Relaxed structures: Pm-3m SrHg(110) on Pm-3m LaMg(110)

2 cells of SrHg(110) on 2 of LaMg(110), with [1-1-1] along [1-11]; the film is strained by +0.4% and +0.4% in the plane and −0.1% along its normal. The learned potential PET-MAD placed the film on the substrate, for up to three pairs of terminations. DFT then relaxed up to 6 Å on each side of the interface, with the rest of the substrate held and the rest of the film rigid, and the same atoms of each slab alone.

The interface (10 Hg, 10 La, 10 Mg and 10 Sr atoms), relaxed in r2SCAN+rVV10:
40
Lattice="3.9634 5.6052 0 -3.9634 5.6052 0 0 0 38.4" pbc="T T F"
La -0.001 5.597 6.668
Mg -1.983 8.399 6.675
Mg 1.98 8.399 6.675
La -0.001 11.202 6.668
La -0.002 2.804 9.384
Mg -1.978 5.608 9.352
Mg 1.985 5.608 9.352
La -0.002 8.409 9.384
La 0 0 12.167
Mg -1.982 2.803 12.167
Mg 1.982 2.803 12.167
La 0 5.605 12.167
La -0.003 2.801 14.938
La 0.003 8.417 14.942
Mg -1.975 5.611 15.011
Mg 1.975 5.605 15.015
Mg -1.974 2.823 17.672
Mg 1.975 2.829 17.667
La 0.004 0.019 17.835
La -0.003 5.633 17.839
Hg -1.983 5.631 20.422
Hg 1.984 5.635 20.417
Sr 0.001 2.829 20.658
Sr -0.001 8.435 20.655
Sr 0.003 0.029 23.328
Sr 0.004 5.633 23.326
Hg -1.981 2.833 23.391
Hg 1.985 2.831 23.392
Sr 0.002 2.831 26.108
Hg -1.98 5.634 26.108
Hg 1.984 5.634 26.108
Sr 0.002 8.436 26.108
Sr 0.002 0.028 28.857
Hg -1.981 2.833 28.946
Hg 1.982 2.833 28.946
Sr 0.002 5.633 28.857
Hg -1.988 5.631 31.537
Hg 1.975 5.631 31.537
Sr -0.002 2.829 31.706
Sr -0.002 8.434 31.706

The strained slab of Pm-3m SrHg(110) alone (10 Hg and 10 Sr atoms), relaxed in r2SCAN+rVV10:
20
Lattice="3.9634 5.6052 0 -3.9634 5.6052 0 0 0 25.6" pbc="T T F"
Sr 0.002 2.832 7.204
Sr 0.002 8.437 7.204
Hg -1.985 5.634 7.372
Hg 1.978 5.634 7.372
Hg -1.979 2.834 9.966
Hg 1.985 2.834 9.966
Sr 0.004 0.029 10.05
Sr 0.004 5.634 10.05
Sr 0.003 2.831 12.799
Hg -1.979 5.634 12.799
Hg 1.985 5.634 12.799
Sr 0.003 8.437 12.799
Sr 0.003 0.028 15.547
Sr 0.003 5.633 15.547
Hg -1.98 2.833 15.637
Hg 1.983 2.833 15.637
Hg -1.987 5.631 18.227
Hg 1.977 5.631 18.227
Sr 0 2.829 18.396
Sr 0 8.434 18.396
